Relaxed structures: R-3 Ba2BiSbO6(10-14) on P63/mmc WSe2(0001)

2 cells of Ba2BiSbO6(10-14) on 11 of WSe2(0001), with [20-2-1] along [5-4-10]; the film is strained by +3.4% and −3.2% in the plane and +0.3% along its normal. The learned potential PET-MAD placed the film on the substrate, for up to three pairs of terminations. DFT then relaxed up to 6 Å on each side of the interface, with the rest of the substrate held and the rest of the film rigid, and the same atoms of each slab alone.

The interface (24 Ba, 12 Bi, 72 O, 12 Sb, 88 Se and 44 W atoms), relaxed in r2SCAN+rVV10:
252
Lattice="-1.6497 8.5719 0 -11.5476 -2.8573 0 0 0 56" pbc="T T F"
Se -9.892 -1.912 6.55
Se -11.541 0.946 6.55
Se -8.242 0.946 6.55
Se -4.943 0.946 6.55
Se -1.643 0.946 6.55
Se -9.892 3.803 6.55
Se -6.592 3.803 6.55
Se -3.293 3.803 6.55
Se -8.242 6.66 6.55
Se -4.943 6.66 6.55
Se -1.643 6.66 6.55
W -11.544 -0.959 8.213
W -8.245 -0.959 8.213
W -4.945 -0.959 8.213
W -9.894 1.898 8.213
W -6.595 1.898 8.213
W -3.296 1.898 8.213
W -11.544 4.755 8.213
W -8.245 4.755 8.213
W -4.945 4.755 8.213
W -1.646 4.755 8.213
W -3.296 7.613 8.213
Se -9.894 -1.912 9.874
Se -11.544 0.945 9.874
Se -8.245 0.945 9.874
Se -4.945 0.945 9.874
Se -1.646 0.945 9.874
Se -9.894 3.803 9.874
Se -6.595 3.802 9.874
Se -3.296 3.802 9.874
Se -8.245 6.66 9.874
Se -4.945 6.66 9.874
Se -1.646 6.66 9.874
Se -11.548 -0.952 13.19
Se -8.248 -0.952 13.19
Se -4.949 -0.952 13.19
Se -9.898 1.905 13.19
Se -6.599 1.905 13.19
Se -3.299 1.905 13.19
Se -11.548 4.762 13.19
Se -8.248 4.762 13.19
Se -4.949 4.762 13.19
Se -1.65 4.762 13.19
Se -3.299 7.619 13.19
W -9.898 -1.905 14.856
W -11.548 0.952 14.856
W -8.248 0.952 14.856
W -4.949 0.952 14.856
W -1.65 0.952 14.856
W -9.898 3.81 14.856
W -6.599 3.81 14.856
W -3.299 3.81 14.856
W -8.248 6.667 14.856
W -4.949 6.667 14.856
W -1.65 6.667 14.856
Se -11.548 -0.952 16.522
Se -8.248 -0.952 16.522
Se -4.949 -0.952 16.522
Se -9.898 1.905 16.522
Se -6.599 1.905 16.522
Se -3.299 1.905 16.522
Se -11.548 4.762 16.522
Se -8.248 4.762 16.522
Se -4.949 4.762 16.522
Se -1.65 4.762 16.522
Se -3.299 7.619 16.522
Se -9.898 -1.905 19.732
Se -11.548 0.952 19.732
Se -8.248 0.952 19.732
Se -4.949 0.952 19.732
Se -1.65 0.952 19.732
Se -9.898 3.81 19.732
Se -6.599 3.81 19.732
Se -3.299 3.81 19.732
Se -8.248 6.667 19.732
Se -4.949 6.667 19.732
Se -1.65 6.667 19.732
W -11.548 -0.952 21.398
W -8.248 -0.952 21.398
W -4.949 -0.952 21.398
W -9.898 1.905 21.398
W -6.599 1.905 21.398
W -3.299 1.905 21.398
W -11.548 4.762 21.398
W -8.248 4.762 21.398
W -4.949 4.762 21.398
W -1.65 4.762 21.398
W -3.299 7.619 21.398
Se -9.898 -1.905 23.064
Se -11.548 0.952 23.064
Se -8.248 0.952 23.064
Se -4.949 0.952 23.064
Se -1.65 0.952 23.064
Se -9.898 3.81 23.064
Se -6.599 3.81 23.064
Se -3.299 3.81 23.064
Se -8.248 6.667 23.064
Se -4.949 6.667 23.064
Se -1.65 6.667 23.064
Se -11.635 -0.976 26.363
Se -8.322 -0.982 26.352
Se -5.033 -0.98 26.372
Se -9.974 1.879 26.372
Se -6.674 1.88 26.373
Se -3.378 1.864 26.36
Se -11.62 4.723 26.365
Se -8.327 4.732 26.38
Se -5.03 4.734 26.352
Se -1.719 4.734 26.361
Se -3.371 7.594 26.363
W -9.978 -1.933 28.011
W -11.625 0.924 28.037
W -8.326 0.915 28.03
W -5.025 0.925 28.037
W -1.731 0.922 28.04
W -9.977 3.778 28.047
W -6.67 3.786 28.04
W -3.377 3.775 28.01
W -8.336 6.641 28.039
W -5.02 6.637 28.022
W -1.728 6.636 28.033
Se -11.621 -0.987 29.698
Se -8.349 -0.991 29.684
Se -5.022 -0.985 29.702
Se -9.968 1.864 29.703
Se -6.679 1.876 29.7
Se -3.377 1.883 29.701
Se -11.631 4.747 29.695
Se -8.321 4.735 29.713
Se -5.006 4.739 29.674
Se -1.74 4.726 29.694
Se -3.379 7.588 29.701
O -1.715 0.895 32.328
O -11.755 2.822 32.341
O -7.427 -0.51 32.402
O -6.02 4.219 32.414
Bi -9.961 3.232 33.202
Bi -4.199 4.641 33.219
Ba -0.818 3.354 33.326
Ba -7.391 6.181 33.308
Ba -1.633 7.605 33.264
Ba -6.604 1.92 33.383
O -10.213 5.661 33.448
O -4.455 7.082 33.459
Sb -8.859 -0.933 33.57
Sb -3.09 0.491 33.562
O -9.45 0.993 33.628
O -3.654 2.429 33.645
O -10.674 -1.375 34.137
O -4.886 0.068 34.182
O -2.177 5.403 34.832
O -7.958 3.966 34.853
O -2.085 0.666 35.221
O -10.858 3.057 35.165
O -5.073 4.479 35.185
O -7.896 -0.76 35.25
O -12.213 0.666 36.271
O -6.442 2.091 36.292
Sb -12.492 2.67 36.328
Sb -6.717 4.097 36.338
Bi -11.685 -1.675 36.379
Bi -5.918 -0.244 36.392
Ba -9.227 1.318 36.435
Ba -3.441 2.737 36.436
O -12.716 4.691 36.449
Ba -10.011 5.418 36.365
O -6.939 6.118 36.447
Ba -4.235 6.854 36.361
O -8.232 3.924 37.616
O -2.458 5.353 37.616
O -9.999 -0.993 37.817
O -4.226 0.435 37.817
O -11.251 2.701 37.917
O -5.477 4.129 37.917
O -7.237 -0.791 38.115
O -1.463 0.637 38.115
O -10.275 5.599 39.33
O -4.501 7.027 39.33
Sb -8.762 -0.951 39.372
Ba -12.044 0.504 39.372
Sb -2.989 0.477 39.372
O -8.897 1.072 39.415
Ba -6.271 1.933 39.372
O -3.123 2.501 39.415
Bi -9.588 3.335 39.372
Ba -12.905 4.737 39.373
Bi -3.814 4.763 39.372
Ba -7.131 6.166 39.373
O -10.287 -1.113 40.631
O -4.513 0.316 40.631
O -7.93 3.971 40.832
O -2.156 5.399 40.832
O -7.532 -0.907 40.932
O -1.758 0.521 40.932
O -10.941 2.744 41.13
O -5.168 4.172 41.13
O -6.556 1.99 42.345
O -0.782 3.419 42.345
Bi -11.643 -1.702 42.388
Bi -5.869 -0.273 42.388
Ba -9.186 1.129 42.388
Sb -12.467 2.584 42.388
Ba -3.412 2.558 42.388
Sb -6.693 4.013 42.388
O -12.602 4.607 42.43
Ba -9.975 5.468 42.388
O -6.828 6.036 42.43
Ba -4.202 6.897 42.388
O -8.218 3.851 43.646
O -2.444 5.28 43.646
O -9.985 -1.066 43.847
O -4.212 0.362 43.847
O -11.237 2.628 43.948
O -5.463 4.056 43.948
O -7.223 -0.864 44.145
O -1.449 0.564 44.145
Ba -12.016 0.315 45.324
Ba -6.242 1.743 45.324
O -10.171 5.516 45.307
O -4.397 6.945 45.307
Sb -8.742 -1.038 45.432
Sb -2.968 0.39 45.432
Bi -9.544 3.303 45.389
Bi -3.77 4.731 45.389
Ba -12.869 4.783 45.404
Ba -7.095 6.211 45.404
O -9.005 0.968 45.48
O -3.231 2.396 45.48
O -7.565 3.818 46.534
O -1.791 5.247 46.534
O -10.383 -1.424 46.582
O -4.609 0.004 46.582
O -7.518 -0.919 46.933
O -1.744 0.509 46.933
O -10.542 3.003 47.638
O -4.768 4.431 47.638
O -11.768 0.634 48.121
O -5.994 2.062 48.121
Sb -12.359 2.568 48.21
Sb -6.585 3.997 48.21
O -12.646 4.55 48.29
O -6.872 5.979 48.29
Ba -8.84 1.137 48.423
Ba -3.067 2.565 48.423
Ba -9.689 5.463 48.49
Ba -3.915 6.892 48.49
Bi -11.242 -1.584 48.565
Bi -5.469 -0.155 48.565
O -9.457 -1.179 49.438
O -3.683 0.25 49.438
O -7.97 3.587 49.433
O -2.197 5.016 49.433

The strained slab of R-3 Ba2BiSbO6(10-14) alone (24 Ba, 12 Bi, 72 O and 12 Sb atoms), relaxed in r2SCAN+rVV10:
120
Lattice="-1.6497 8.5719 0 -11.5476 -2.8573 0 0 0 30.24" pbc="T T F"
O -7.504 -0.553 6.564
O -1.73 0.875 6.564
O -11.781 2.81 6.586
O -6.007 4.239 6.586
Bi -9.992 3.216 7.446
Bi -4.218 4.645 7.446
Ba -7.423 6.167 7.532
Ba -1.649 7.595 7.532
Ba -6.617 1.919 7.591
Ba -0.844 3.347 7.591
O -10.232 5.643 7.733
O -4.457 7.072 7.733
Sb -8.874 -0.943 7.802
Sb -3.1 0.486 7.802
O -9.448 0.994 7.886
O -3.674 2.422 7.886
O -10.689 -1.373 8.372
O -4.916 0.055 8.371
O -7.953 3.956 9.08
O -2.179 5.385 9.08
O -10.861 3.044 9.414
O -5.088 4.473 9.414
O -7.879 -0.761 9.469
O -2.105 0.668 9.469
O -12.218 0.654 10.521
O -6.445 2.083 10.521
Bi -11.696 -1.68 10.624
Bi -5.922 -0.251 10.624
Sb -12.496 2.661 10.573
Sb -6.722 4.09 10.573
Ba -10.015 5.415 10.601
Ba -4.241 6.844 10.601
Ba -9.225 1.309 10.673
Ba -3.451 2.737 10.673
O -12.723 4.682 10.684
O -6.949 6.111 10.685
O -8.235 3.917 11.855
O -2.461 5.346 11.855
O -10.003 -1 12.056
O -4.229 0.428 12.056
O -11.255 2.694 12.156
O -5.481 4.122 12.156
O -7.24 -0.798 12.354
O -1.466 0.63 12.354
Sb -8.766 -0.958 13.612
Ba -12.048 0.497 13.612
Sb -2.992 0.47 13.612
Ba -6.274 1.926 13.612
Bi -9.592 3.328 13.612
Ba -12.908 4.73 13.612
Bi -3.818 4.756 13.612
O -10.278 5.591 13.569
Ba -7.134 6.159 13.612
O -4.504 7.02 13.569
O -8.9 1.065 13.654
O -3.127 2.493 13.654
O -10.29 -1.12 14.87
O -4.516 0.309 14.87
O -7.934 3.963 15.071
O -2.16 5.392 15.071
O -7.536 -0.915 15.172
O -1.762 0.514 15.172
O -10.945 2.737 15.37
O -5.171 4.165 15.37
Bi -11.647 -1.709 16.627
Bi -5.873 -0.281 16.627
Ba -9.189 1.122 16.627
O -6.559 1.983 16.584
Sb -12.471 2.577 16.627
Ba -3.415 2.551 16.627
O -0.785 3.412 16.584
Sb -6.697 4.005 16.627
Ba -9.979 5.461 16.627
Ba -4.205 6.89 16.627
O -12.605 4.6 16.67
O -6.831 6.028 16.67
O -8.221 3.844 17.885
O -2.447 5.272 17.885
O -9.989 -1.073 18.087
O -4.215 0.355 18.087
O -11.241 2.621 18.187
O -5.467 4.049 18.187
O -7.226 -0.872 18.385
O -1.452 0.557 18.385
O -10.174 5.509 19.546
O -4.4 6.938 19.546
Ba -12.019 0.308 19.564
Ba -6.245 1.736 19.564
Bi -9.548 3.296 19.629
Bi -3.774 4.724 19.629
Ba -12.873 4.776 19.643
Ba -7.099 6.204 19.643
Sb -8.745 -1.046 19.671
Sb -2.971 0.383 19.671
O -9.008 0.96 19.719
O -3.235 2.389 19.719
O -10.386 -1.431 20.821
O -4.612 -0.003 20.821
O -7.568 3.811 20.774
O -1.794 5.24 20.774
O -7.521 -0.926 21.172
O -1.748 0.502 21.172
O -10.545 2.996 21.877
O -4.772 4.424 21.877
O -11.771 0.627 22.36
O -5.998 2.055 22.36
Sb -12.362 2.561 22.449
Sb -6.588 3.99 22.449
O -12.649 4.543 22.53
O -6.875 5.972 22.53
Ba -8.844 1.13 22.663
Ba -3.07 2.558 22.663
Ba -9.692 5.456 22.729
Ba -3.918 6.885 22.729
Bi -11.246 -1.591 22.804
Bi -5.472 -0.162 22.804
O -9.46 -1.186 23.678
O -3.687 0.243 23.678
O -7.974 3.58 23.673
O -2.2 5.008 23.673

The interface (24 Ba, 12 Bi, 72 O, 12 Sb, 88 Se and 44 W atoms), relaxed in r2SCAN+rVV10:
252
Lattice="-1.6497 8.5719 0 -11.5476 -2.8573 0 0 0 57.6" pbc="T T F"
Se -9.892 -1.912 7.286
Se -11.541 0.946 7.286
Se -8.242 0.946 7.286
Se -4.943 0.946 7.286
Se -1.643 0.946 7.286
Se -9.892 3.803 7.286
Se -6.592 3.803 7.286
Se -3.293 3.803 7.286
Se -8.242 6.66 7.286
Se -4.943 6.66 7.286
Se -1.643 6.66 7.286
W -11.544 -0.959 8.949
W -8.245 -0.959 8.949
W -4.945 -0.959 8.949
W -9.894 1.898 8.949
W -6.595 1.898 8.949
W -3.296 1.898 8.949
W -11.544 4.755 8.949
W -8.245 4.755 8.949
W -4.945 4.755 8.949
W -1.646 4.755 8.949
W -3.296 7.613 8.949
Se -9.894 -1.912 10.61
Se -11.544 0.945 10.61
Se -8.245 0.945 10.61
Se -4.945 0.945 10.61
Se -1.646 0.945 10.61
Se -9.894 3.803 10.61
Se -6.595 3.802 10.61
Se -3.296 3.802 10.61
Se -8.245 6.66 10.61
Se -4.945 6.66 10.61
Se -1.646 6.66 10.61
Se -11.548 -0.952 13.926
Se -8.248 -0.952 13.926
Se -4.949 -0.952 13.926
Se -9.898 1.905 13.926
Se -6.599 1.905 13.926
Se -3.299 1.905 13.926
Se -11.548 4.762 13.926
Se -8.248 4.762 13.926
Se -4.949 4.762 13.926
Se -1.65 4.762 13.926
Se -3.299 7.619 13.926
W -9.898 -1.905 15.592
W -11.548 0.952 15.592
W -8.248 0.952 15.592
W -4.949 0.952 15.592
W -1.65 0.952 15.592
W -9.898 3.81 15.592
W -6.599 3.81 15.592
W -3.299 3.81 15.592
W -8.248 6.667 15.592
W -4.949 6.667 15.592
W -1.65 6.667 15.592
Se -11.548 -0.952 17.258
Se -8.248 -0.952 17.258
Se -4.949 -0.952 17.258
Se -9.898 1.905 17.258
Se -6.599 1.905 17.258
Se -3.299 1.905 17.258
Se -11.548 4.762 17.258
Se -8.248 4.762 17.258
Se -4.949 4.762 17.258
Se -1.65 4.762 17.258
Se -3.299 7.619 17.258
Se -9.898 -1.905 20.468
Se -11.548 0.952 20.468
Se -8.248 0.952 20.468
Se -4.949 0.952 20.468
Se -1.65 0.952 20.468
Se -9.898 3.81 20.468
Se -6.599 3.81 20.468
Se -3.299 3.81 20.468
Se -8.248 6.667 20.468
Se -4.949 6.667 20.468
Se -1.65 6.667 20.468
W -11.548 -0.952 22.134
W -8.248 -0.952 22.134
W -4.949 -0.952 22.134
W -9.898 1.905 22.134
W -6.599 1.905 22.134
W -3.299 1.905 22.134
W -11.548 4.762 22.134
W -8.248 4.762 22.134
W -4.949 4.762 22.134
W -1.65 4.762 22.134
W -3.299 7.619 22.134
Se -9.898 -1.905 23.8
Se -11.548 0.952 23.8
Se -8.248 0.952 23.8
Se -4.949 0.952 23.8
Se -1.65 0.952 23.8
Se -9.898 3.81 23.8
Se -6.599 3.81 23.8
Se -3.299 3.81 23.8
Se -8.248 6.667 23.8
Se -4.949 6.667 23.8
Se -1.65 6.667 23.8
Se -11.646 -1.004 27.094
Se -8.353 -1.015 27.113
Se -5.054 -1.009 27.116
Se -10.009 1.85 27.11
Se -6.705 1.835 27.093
Se -3.418 1.854 27.104
Se -11.654 4.703 27.109
Se -8.358 4.709 27.098
Se -5.045 4.71 27.103
Se -1.754 4.702 27.113
Se -3.406 7.556 27.097
W -1.755 0.898 28.746
W -6.702 3.743 28.747
W -10.012 -1.964 28.773
W -11.655 0.889 28.78
W -8.356 0.896 28.768
W -5.063 0.897 28.781
W -10.003 3.755 28.776
W -3.407 3.753 28.778
W -8.351 6.605 28.779
W -5.052 6.612 28.778
W -1.76 6.609 28.773
Se -11.67 -1.023 30.428
Se -8.358 -1.009 30.442
Se -10.004 1.847 30.442
Se -3.399 1.841 30.439
Se -6.718 1.853 30.43
Se -11.658 4.702 30.443
Se -8.333 4.69 30.417
Se -5.069 4.698 30.433
Se -1.755 4.704 30.448
Se -3.404 7.586 30.424
Se -5.052 -1.008 30.451
O -11.142 0.161 33.095
O -5.339 1.437 33.077
O -9.748 4.902 33.087
O -3.954 6.213 33.081
Bi -7.925 5.314 33.889
Bi -2.143 6.646 33.886
Ba -9.464 -1.752 34.085
Ba -3.636 -0.354 34.088
O -0.719 0.583 34.144
Ba -10.275 2.574 34.126
Ba -4.55 3.935 34.106
O -6.518 -0.902 34.214
Sb -6.769 1.095 34.271
Sb -1.001 2.553 34.276
O -7.308 3.038 34.301
O -1.577 4.494 34.388
O -8.57 0.712 34.904
O -2.8 2.137 34.901
O -11.748 4.567 35.778
O -8.848 5.063 35.789
O -5.977 6.01 35.778
O -3.086 6.549 35.788
O -11.533 -0.155 35.929
O -5.751 1.268 35.919
Ba -6.237 -1.139 37.12
Ba -0.461 0.287 37.108
O -10.129 2.75 37.119
Ba -7.13 3.341 37.141
O -4.357 4.186 37.106
Sb -10.362 4.76 37.123
Sb -4.589 6.191 37.123
O -8.966 -1.785 37.159
O -3.194 -0.349 37.174
Bi -9.641 0.39 37.165
Bi -3.863 1.817 37.165
Ba -1.354 4.775 37.157
O -8.852 4.897 38.405
O -3.078 6.325 38.405
O -11.208 -0.187 38.606
O -5.434 1.242 38.606
O -11.606 4.691 38.706
O -5.832 6.12 38.706
O -8.197 1.04 38.904
O -2.423 2.469 38.904
O -6.809 3.222 40.119
O -1.035 4.651 40.119
Ba -9.163 -1.684 40.162
O -6.537 -0.823 40.204
Ba -3.389 -0.255 40.162
O -0.763 0.606 40.204
Sb -6.671 1.2 40.161
Sb -0.897 2.629 40.161
Ba -9.953 2.655 40.162
Ba -4.179 4.084 40.162
Bi -7.495 5.486 40.162
Bi -1.721 6.915 40.162
O -10.921 -0.067 41.42
O -5.147 1.362 41.42
O -9.153 4.85 41.621
O -3.379 6.279 41.621
O -7.901 1.156 41.722
O -2.128 2.585 41.722
O -11.916 4.648 41.919
O -6.142 6.077 41.919
O -8.878 -1.742 43.134
O -3.104 -0.313 43.134
Ba -6.248 -0.88 43.177
Bi -9.564 0.522 43.177
Ba -0.474 0.549 43.177
Bi -3.791 1.951 43.177
O -10.256 2.785 43.22
Ba -7.108 3.353 43.177
O -4.482 4.214 43.22
Sb -10.39 4.808 43.177
Ba -1.334 4.781 43.177
Sb -4.616 6.237 43.177
O -8.866 4.97 44.435
O -3.092 6.399 44.435
O -11.222 -0.114 44.637
O -5.448 1.315 44.637
O -11.62 4.764 44.737
O -5.846 6.193 44.737
O -8.211 1.113 44.935
O -2.437 2.542 44.935
Ba -9.179 -1.417 46.234
O -6.46 -0.783 46.162
Ba -3.405 0.012 46.234
O -0.686 0.646 46.162
Sb -6.7 1.245 46.219
Ba -9.936 2.672 46.191
Sb -0.927 2.674 46.219
O -6.922 3.254 46.23
Ba -4.162 4.1 46.191
O -1.148 4.683 46.23
Bi -7.43 5.616 46.188
Bi -1.656 7.044 46.188
O -11.296 4.747 47.425
O -5.523 6.175 47.425
O -8.218 0.924 47.545
O -2.444 2.352 47.545
O -11.105 -0.009 47.582
O -5.331 1.419 47.582
O -8.471 5.298 48.461
O -2.697 6.726 48.461
O -9.719 2.953 48.991
O -3.945 4.381 48.991
O -8.885 -1.679 49.147
O -3.111 -0.25 49.147
Sb -10.282 4.902 49.08
Sb -4.508 6.33 49.08
Ba -6.743 3.465 49.232
Ba -0.969 4.893 49.232
Ba -5.957 -0.792 49.267
Ba -0.183 0.637 49.267
Bi -9.121 0.747 49.467
Bi -3.347 2.175 49.467
O -7.327 1.168 50.307
O -1.553 2.597 50.307
O -11.685 4.51 50.292
O -5.911 5.939 50.292

The strained slab of R-3 Ba2BiSbO6(10-14) alone (24 Ba, 12 Bi, 72 O and 12 Sb atoms), relaxed in r2SCAN+rVV10:
120
Lattice="-1.6497 8.5719 0 -11.5476 -2.8573 0 0 0 30.72" pbc="T T F"
O -11.175 0.047 6.731
O -5.402 1.476 6.731
O -9.743 4.846 6.738
O -3.97 6.274 6.738
Bi -7.946 5.258 7.572
Bi -2.172 6.687 7.572
Ba -9.461 -1.779 7.783
Ba -3.687 -0.351 7.782
Ba -10.323 2.539 7.807
Ba -4.549 3.968 7.807
O -6.519 -0.89 7.914
O -0.745 0.538 7.914
Sb -6.786 1.102 7.959
Sb -1.012 2.53 7.959
O -7.329 3.055 8.043
O -1.555 4.484 8.043
O -8.597 0.711 8.559
O -2.824 2.139 8.559
O -11.757 4.562 9.468
O -8.872 5.076 9.473
O -5.983 5.991 9.468
O -3.099 6.505 9.473
O -11.533 -0.157 9.606
O -5.759 1.272 9.606
Ba -6.246 -1.148 10.798
Ba -0.473 0.281 10.798
O -10.14 2.744 10.803
Ba -7.139 3.339 10.835
O -4.366 4.173 10.803
Sb -10.373 4.753 10.813
Ba -1.365 4.767 10.835
Sb -4.599 6.182 10.814
O -8.978 -1.789 10.851
O -3.204 -0.36 10.851
Bi -9.652 0.382 10.854
Bi -3.878 1.811 10.854
O -8.86 4.891 12.094
O -3.087 6.32 12.094
O -11.217 -0.192 12.295
O -5.443 1.237 12.295
O -11.615 4.686 12.395
O -5.841 6.115 12.395
O -8.206 1.035 12.593
O -2.432 2.463 12.593
O -6.818 3.217 13.808
O -1.044 4.645 13.808
Ba -9.172 -1.69 13.85
O -6.545 -0.828 13.893
Ba -3.398 -0.261 13.85
O -0.772 0.6 13.893
Sb -6.68 1.195 13.85
Ba -9.961 2.649 13.851
Sb -0.906 2.623 13.85
Ba -4.188 4.078 13.851
Bi -7.504 5.481 13.85
Bi -1.73 6.909 13.85
O -10.93 -0.072 15.109
O -5.156 1.356 15.109
O -9.162 4.845 15.31
O -3.388 6.273 15.31
O -7.91 1.151 15.41
O -2.136 2.579 15.41
O -11.925 4.643 15.608
O -6.151 6.072 15.608
O -8.887 -1.747 16.823
O -3.113 -0.318 16.823
Ba -6.257 -0.886 16.866
Bi -9.573 0.517 16.866
Ba -0.483 0.543 16.866
Bi -3.799 1.945 16.866
O -10.264 2.78 16.908
Ba -7.117 3.347 16.866
O -4.491 4.208 16.908
Sb -10.399 4.803 16.866
Ba -1.343 4.776 16.866
Sb -4.625 6.231 16.866
O -8.874 4.964 18.124
O -3.101 6.393 18.124
O -11.231 -0.119 18.325
O -5.457 1.31 18.325
O -11.629 4.759 18.426
O -5.855 6.188 18.426
O -8.22 1.108 18.623
O -2.446 2.537 18.623
Ba -9.188 -1.422 19.923
O -6.468 -0.788 19.851
Ba -3.414 0.006 19.923
O -0.694 0.64 19.851
Sb -6.709 1.24 19.908
Ba -9.945 2.666 19.88
Sb -0.935 2.668 19.908
O -6.931 3.249 19.919
Ba -4.171 4.095 19.88
O -1.157 4.677 19.919
Bi -7.438 5.61 19.877
Bi -1.665 7.039 19.877
O -11.305 4.741 21.114
O -5.531 6.17 21.114
O -8.227 0.918 21.234
O -2.453 2.347 21.234
O -11.113 -0.015 21.27
O -5.34 1.414 21.27
O -8.48 5.292 22.149
O -2.706 6.721 22.149
O -9.727 2.947 22.68
O -3.954 4.376 22.68
O -8.894 -1.684 22.836
O -3.12 -0.255 22.836
Sb -10.291 4.896 22.769
Sb -4.517 6.325 22.769
Ba -6.752 3.459 22.921
Ba -0.978 4.888 22.921
Ba -5.966 -0.797 22.955
Ba -0.192 0.632 22.955
Bi -9.129 0.741 23.156
Bi -3.356 2.17 23.156
O -7.335 1.162 23.996
O -1.561 2.591 23.996
O -11.693 4.504 23.981
O -5.92 5.933 23.981
